AgCdGaTe3 (Cm)

This crystal was modelled from AgCdGaTe3 (Cm; itself a constructed crystal) by rearranging the Ag and Cd atoms into a pattern of space group Cm.

How was it computed?
VASP relaxed the cell in HSE06, with PBE PAW potentials (Ga_d, Ag, Cd, Te_GW), a 450 eV cutoff, Gaussian smearing of 0.02 eV, 25% exact exchange screened at 0.2 1/Å, and energies, forces and stresses corrected to twice the k-points along each axis by r2SCAN's change. A copy was also relaxed with r2SCAN (VASP).

Computing times, on virtual CPUs of a shared Intel Xeon server
Method | k-points | One run
HSE06 (VASP) | 2×2×2 | 5.9 min on 8 CPUs
r2SCAN (VASP) | 4×4×4 | 3.8 min on 4 CPUs
mTASK (VASP) | 4×4×4 | 10 min on 2 CPUs
PBEsol0 (VASP) | 2×2×2 | 3.6 min on 12 CPUs
One run is the wall time to compute the 12-atom cell from scratch, at fixed geometry with those k-points, plus any analysis of its bands, orbitals and charges, which differs between methods. Semilocal runs correct the energies, forces and stresses of HSE06 (VASP) for a coarse k-mesh, and a single run's time leaves them out.

Spin-orbit coupling is left out of the properties listed below, though the crystal holds Te. The HSE06 k-mesh is coarse, which can put its gap about 0.05 eV off.

Where are the atoms?
The crystal is monoclinic, Cm (No. 8), with a = 7.859 Å, b = 13.478 Å, c = 7.860 Å, β = 110.9°. Its sites are Ga 2a (0.335, 0, 0.028), 2a (0.821, 0, 1/2); Ag 4b (0.336, 0.3370, 0.013); Cd 4b (0.336, 0.1653, 0.493); Te 2a (0.198, 0, 0.645), 2a (0.699, 0, 0.138), 4b (0.211, 0.1627, 0.115), 4b (0.223, 0.3400, 0.631).

What is known of its stability?
At 0 K, the machine-learned potential PET-OMAD-S+D3(BJ) finds no imaginary vibration at the zone centre. In HSE06 another ordering, of space group Cc, lies 4 meV/atom lower.

What does the calculation predict?
Band gap (eV): HSE06 gives 0.73, r2SCAN gives 0.29
Formation energy (eV/atom): HSE06 gives −0.441, r2SCAN gives −0.392
Volume per atom (Å³): HSE06 gives 32.41, r2SCAN gives 32.25

In HSE06 the valence edge is mainly Te p; the conduction edge is mainly Te s and Ga s. The hybrid PBEsol0 in the program VASP disagrees on the band gap, giving 1.30 eV. The machine-learned potential PET-OMAD-S+D3(BJ) disagrees on the formation energy, giving −0.153 eV/atom.